Relaxed crystal structures

Mg2MnFe3 (R-3m), relaxed in r2SCAN:
{"group": "R-3m", "cell": {"a": 5.006, "c": 12.318}, "sites": [["Mg", "6c", 0, 0, 0.3751], ["Mn", "3a", 0, 0, 0], ["Fe", "9d", 0.5, 0, 0.5]]}

MnFe4Ge3 (Pm), relaxed in r2SCAN:
{"group": "Pm", "cell": {"a": 6.952, "b": 4.817, "c": 7.138, "beta": 119.04}, "sites": [["Mn", "1a", 0, 0, 0], ["Mn", "1a", 0.4481, 0, 0.2458], ["Fe", "1a", 0.2037, 0, 0.7623], ["Fe", "1b", 0.1997, 0.5, 0.2439], ["Fe", "1b", 0.3479, 0.5, 0.9979], ["Fe", "1b", 0.9542, 0.5, 0.7507], ["Fe", "2c", 0.5388, 0.2491, 0.6701], ["Fe", "2c", 0.8598, 0.2498, 0.3239], ["Ge", "1a", 0.2019, 0, 0.4035], ["Ge", "1a", 0.5934, 0, 0.9923], ["Ge", "1a", 0.8126, 0, 0.6046], ["Ge", "1b", 0.198, 0.5, 0.6033], ["Ge", "1b", 0.5951, 0.5, 0.3955], ["Ge", "1b", 0.8048, 0.5, 0.9963]]}
